Relaxed structures: R-3m NaHoS2(10-14) on I-42d CuGaSe2(110)

4 cells of NaHoS2(10-14) on 3 of CuGaSe2(110), with [1-210] along [1-10]; the film is strained by +3.9% and +0.6% in the plane and −0.8% along its normal. The learned potential PET-MAD placed the film on the substrate, for up to three pairs of terminations. DFT then relaxed up to 6 Å on each side of the interface, with the rest of the substrate held and the rest of the film rigid, and the same atoms of each slab alone.

The interface (36 Cu, 36 Ga, 28 Ho, 28 Na, 56 S and 72 Se atoms), relaxed in r2SCAN+rVV10:
256
Lattice="4.6083 6.4309 0 -15.7654 6.4309 0 0 0 56" pbc="T T F"
Se -3.401 2.473 7.297
Se -12.375 8.904 7.297
Se -5.584 8.904 7.297
Se -7.937 5.7 7.638
Se -1.146 5.7 7.638
Se -10.12 12.131 7.638
Cu -8.285 3.41 8.242
Cu -1.493 3.41 8.242
Ga -12.689 6.819 8.217
Ga -5.898 6.819 8.217
Ga 0.893 6.818 8.217
Cu -10.468 9.84 8.242
Cu -4.291 3.028 9.438
Cu -13.265 9.459 9.438
Cu -6.474 9.459 9.438
Se -11.276 5.522 9.647
Se -4.485 5.522 9.647
Se 2.306 5.522 9.647
Ga -9.042 6.434 9.636
Ga -2.25 6.434 9.636
Ga 4.541 6.434 9.636
Se 0.098 2.422 9.651
Se -8.877 8.853 9.651
Se -2.086 8.853 9.651
Se -3.354 2.401 11.582
Ga -7.858 3.226 11.607
Ga -1.067 3.226 11.607
Se -7.863 5.647 11.626
Se -1.071 5.647 11.626
Cu -12.377 6.423 11.592
Cu -5.586 6.423 11.592
Cu 1.205 6.423 11.592
Se -12.328 8.832 11.582
Se -5.537 8.832 11.582
Ga -10.041 9.657 11.607
Se -10.045 12.078 11.626
Cu 0 0 13.585
Se 0.021 2.399 13.601
Ga -4.487 3.215 13.585
Ga 2.304 3.215 13.585
Se -11.239 5.639 13.57
Se -4.448 5.639 13.57
Se 2.343 5.639 13.57
Cu -8.974 6.431 13.585
Cu -2.183 6.431 13.585
Se -8.953 8.83 13.601
Se -2.161 8.83 13.601
Ga -6.67 9.646 13.585
Se -7.861 5.615 15.548
Se -1.07 5.615 15.548
Se -10.044 12.045 15.548
Se -3.356 2.424 15.578
Cu -7.883 3.215 15.563
Cu -1.091 3.215 15.563
Ga -12.37 6.431 15.563
Ga -5.579 6.431 15.563
Ga 1.213 6.431 15.563
Se -12.331 8.855 15.578
Se -5.539 8.855 15.578
Cu -10.066 9.646 15.563
Ga 0 0 17.541
Se 0.039 2.424 17.526
Cu -4.487 3.215 17.541
Cu 2.304 3.215 17.541
Ga -8.974 6.431 17.541
Ga -2.183 6.431 17.541
Se -8.935 8.855 17.526
Se -2.144 8.855 17.526
Cu -6.67 9.646 17.541
Se -11.257 5.615 17.556
Se -4.466 5.615 17.556
Se 2.326 5.615 17.556
Se -3.374 2.399 19.504
Ga -7.883 3.215 19.519
Ga -1.091 3.215 19.519
Se -7.843 5.639 19.534
Se -1.052 5.639 19.534
Cu -12.37 6.431 19.519
Cu -5.579 6.431 19.519
Cu 1.213 6.431 19.519
Se -12.348 8.83 19.504
Se -5.557 8.83 19.504
Ga -10.066 9.646 19.519
Se -10.026 12.07 19.534
Cu 0 0 21.497
Se 0.021 2.399 21.512
Ga -4.487 3.215 21.497
Ga 2.304 3.215 21.497
Se -11.239 5.639 21.482
Se -4.448 5.639 21.482
Se 2.343 5.639 21.482
Cu -8.974 6.431 21.497
Cu -2.183 6.431 21.497
Se -8.953 8.83 21.512
Se -2.161 8.83 21.512
Ga -6.67 9.646 21.497
Se -3.356 2.424 23.49
Cu -7.883 3.215 23.475
Cu -1.091 3.215 23.475
Se -7.861 5.615 23.459
Se -1.07 5.615 23.459
Ga -12.37 6.431 23.475
Ga -5.579 6.431 23.475
Ga 1.213 6.431 23.475
Se -12.331 8.855 23.49
Se -5.539 8.855 23.49
Cu -10.066 9.646 23.475
Se -10.044 12.045 23.459
Ga -0.026 0.028 25.412
Se 0.069 2.42 25.355
Cu 2.288 3.228 25.408
Se -11.195 5.536 25.389
Se 2.344 5.593 25.402
Se -8.861 8.832 25.367
Cu -4.502 3.233 25.464
Se -4.498 5.644 25.506
Ga -8.93 6.406 25.53
Ga -2.171 6.416 25.503
Se -2.177 8.874 25.47
Cu -6.571 9.553 25.614
Cu -12.52 6.524 27.037
Ga -10.182 9.747 27.147
Se -3.223 2.283 27.286
Ga -0.977 3.157 27.388
Se -0.919 5.564 27.429
Cu 1.332 6.333 27.421
Se -12.389 8.866 27.359
Se -10.094 12.122 27.404
Ga -7.913 3.251 27.489
Cu -5.675 6.439 27.476
Se -7.939 5.68 27.698
Se -5.594 8.844 27.726
Se -11.573 5.915 29.122
Ga -4.256 3.166 29.236
Se -4.258 5.54 29.23
Se -1.89 8.625 29.184
Se -9.137 8.963 29.156
Se 0.176 2.279 29.317
Ga 2.335 3.347 29.392
Se 2.433 5.666 29.388
Ga -7.009 10.037 29.443
Cu -1.92 6.144 29.567
Cu -9.408 6.646 29.712
Cu -11.042 12.714 29.662
S -3.404 2.44 31.348
S -1.045 5.617 31.648
S -12.67 9.091 31.648
Ho -12.247 6.378 31.813
Ho -9.981 9.601 31.849
S -10.334 12.303 31.822
Na -0.569 2.842 31.907
Ho -3.694 5.141 31.895
Na -6.808 7.239 31.912
Ho -1.437 8.275 31.925
S -7.224 10.044 31.85
Na -9.054 4.149 31.974
Na 1.727 6.039 31.969
S -9.591 6.912 32.033
S -6.335 4.525 32.099
S -4.061 7.8 32.083
S -10.279 9.799 34.546
Ho -10.633 12.511 34.546
S 0.091 2.386 34.644
S -3.573 4.994 34.621
Na -0.701 5.363 34.629
S -12.565 6.607 34.552
S -1.253 8.213 34.621
Ho -12.966 9.302 34.612
Na -2.989 2.158 34.709
Ho -6.276 4.511 34.712
S 2.397 5.595 34.658
Na -9.578 6.872 34.742
Ho -3.985 7.726 34.721
Na -7.249 10.075 34.706
S -8.975 4.001 34.79
S -6.665 7.224 34.782
Ho -0.001 2.441 37.44
Ho -9.036 4.049 37.44
S -6.308 4.545 37.381
Na -3.368 4.853 37.44
Ho 2.303 5.656 37.44
Na -12.403 6.461 37.44
Ho -6.732 7.264 37.44
S -4.004 7.76 37.381
Na -1.064 8.069 37.44
S -13.039 9.368 37.381
Na -10.099 9.676 37.44
S -10.735 12.584 37.381
S -2.735 1.946 37.499
S -0.431 5.161 37.499
S -9.466 6.769 37.499
S -7.162 9.985 37.499
Ho -2.792 2.007 40.215
S -0.064 2.504 40.157
S -9.099 4.111 40.157
Na -6.159 4.42 40.215
Ho -0.488 5.223 40.215
S 2.24 5.719 40.157
Ho -9.523 6.83 40.215
S -6.794 7.327 40.157
Na -3.855 7.635 40.215
Na -12.89 9.243 40.215
Ho -7.218 10.046 40.215
Na -10.585 12.458 40.215
S -3.221 4.728 40.275
S -12.256 6.335 40.275
S -0.917 7.943 40.275
S -9.952 9.551 40.275
S -2.854 2.07 42.932
S -0.55 5.285 42.932
S -9.585 6.893 42.932
S -7.281 10.109 42.932
Na 0.085 2.378 42.99
Na -8.949 3.986 42.99
Ho -3.278 4.789 42.991
Na 2.39 5.594 42.99
Ho -12.313 6.397 42.991
Na -6.645 7.201 42.99
Ho -0.974 8.005 42.991
Ho -10.009 9.612 42.991
S -6.012 4.294 43.05
S -3.708 7.51 43.05
S -12.743 9.117 43.05
S -10.438 12.333 43.05
S -3.36 4.84 45.732
S -12.395 6.448 45.732
S -1.056 8.055 45.732
S -10.091 9.663 45.732
Na -2.723 1.955 45.811
S 0.245 2.257 45.785
S -8.79 3.865 45.785
Ho -6.056 4.339 45.808
Na -0.419 5.171 45.811
S 2.549 5.472 45.785
Na -9.454 6.778 45.811
S -6.486 7.08 45.785
Ho -3.752 7.555 45.808
Ho -12.787 9.162 45.808
Na -7.149 9.994 45.811
Ho -10.482 12.378 45.808
Ho 0.081 2.376 48.416
Ho -8.954 3.984 48.416
Ho 2.385 5.591 48.416
Ho -6.65 7.199 48.416
S -6.222 4.457 48.529
S -3.918 7.673 48.529
S -12.953 9.281 48.529
S -10.649 12.496 48.529
Na -3.161 4.696 48.584
Na -12.196 6.303 48.584
Na -0.857 7.911 48.584
Na -9.892 9.519 48.584
S -2.53 1.813 48.677
S -0.226 5.028 48.677
S -9.261 6.636 48.677
S -6.956 9.851 48.677

The strained slab of R-3m NaHoS2(10-14) alone (28 Ho, 28 Na and 56 S atoms), relaxed in r2SCAN+rVV10:
112
Lattice="4.6083 6.4309 0 -15.7654 6.4309 0 0 0 30.24" pbc="T T F"
S -3.116 2.246 6.691
S -0.812 5.461 6.691
S -9.847 7.068 6.691
S -7.543 10.284 6.69
Na -0.178 2.576 6.77
Na -9.208 4.182 6.77
S -6.128 4.404 6.838
Na 2.126 5.789 6.77
Na -6.907 7.392 6.77
S -3.823 7.619 6.838
S -12.858 9.227 6.838
S -10.554 12.442 6.838
Ho -3.413 4.891 6.963
Ho -12.448 6.498 6.962
Ho -1.109 8.107 6.963
Ho -10.143 9.714 6.962
Na -2.893 2.084 9.539
Ho -6.295 4.523 9.548
Na -0.587 5.298 9.538
Na -9.626 6.908 9.538
Ho -3.99 7.739 9.548
Ho -13.025 9.346 9.547
Na -7.32 10.123 9.537
Ho -10.721 12.561 9.548
S 0.058 2.404 9.622
S -8.977 4.012 9.622
S -3.573 5.006 9.564
S 2.362 5.619 9.622
S -12.608 6.614 9.564
S -6.673 7.227 9.622
S -1.269 8.222 9.564
S -10.304 9.829 9.564
Ho -0.029 2.461 12.346
Ho -9.064 4.068 12.346
S -6.336 4.564 12.288
Na -3.396 4.873 12.346
Ho 2.275 5.676 12.346
Na -12.431 6.481 12.346
Ho -6.759 7.284 12.346
S -4.031 7.78 12.288
Na -1.092 8.088 12.346
S -13.066 9.388 12.288
Na -10.126 9.696 12.346
S -10.762 12.603 12.288
S -2.763 1.966 12.406
S -0.458 5.181 12.406
S -9.493 6.789 12.406
S -7.189 10.004 12.406
Ho -2.819 2.027 15.122
S -0.091 2.523 15.063
S -9.126 4.131 15.063
Na -6.186 4.439 15.122
Ho -0.515 5.242 15.122
S 2.213 5.739 15.063
Ho -9.55 6.85 15.122
S -6.822 7.346 15.063
Na -3.882 7.655 15.122
Na -12.917 9.262 15.122
Ho -7.246 10.065 15.122
Na -10.613 12.478 15.122
S -3.249 4.747 15.181
S -12.284 6.355 15.181
S -0.945 7.963 15.181
S -9.98 9.57 15.181
S -2.882 2.09 17.838
S -0.578 5.305 17.838
S -9.613 6.913 17.838
S -7.308 10.128 17.838
Na 0.058 2.398 17.897
Na -8.977 4.005 17.897
Ho -3.306 4.809 17.897
Na 2.362 5.613 17.897
Ho -12.341 6.416 17.897
Na -6.673 7.221 17.897
Ho -1.002 8.024 17.897
Ho -10.037 9.632 17.897
S -6.04 4.314 17.957
S -3.735 7.529 17.957
S -12.77 9.137 17.957
S -10.466 12.352 17.957
S -3.387 4.86 20.639
S -12.422 6.467 20.639
S -1.083 8.075 20.639
S -10.118 9.683 20.639
Na -2.75 1.975 20.717
S 0.217 2.277 20.691
S -8.817 3.884 20.691
Ho -6.083 4.359 20.714
Na -0.446 5.19 20.717
S 2.522 5.492 20.691
Na -9.481 6.798 20.717
S -6.513 7.1 20.691
Ho -3.779 7.574 20.714
Ho -12.814 9.182 20.714
Na -7.177 10.013 20.717
Ho -10.51 12.397 20.714
Ho 0.053 2.396 23.322
Ho -8.982 4.003 23.322
Ho 2.357 5.611 23.322
Ho -6.678 7.219 23.322
S -6.25 4.477 23.436
S -3.945 7.692 23.436
S -12.98 9.3 23.436
S -10.676 12.516 23.436
Na -3.189 4.715 23.49
Na -12.223 6.323 23.49
Na -0.884 7.931 23.49
Na -9.919 9.539 23.49
S -2.557 1.833 23.583
S -0.253 5.048 23.583
S -9.288 6.656 23.583
S -6.984 9.871 23.583
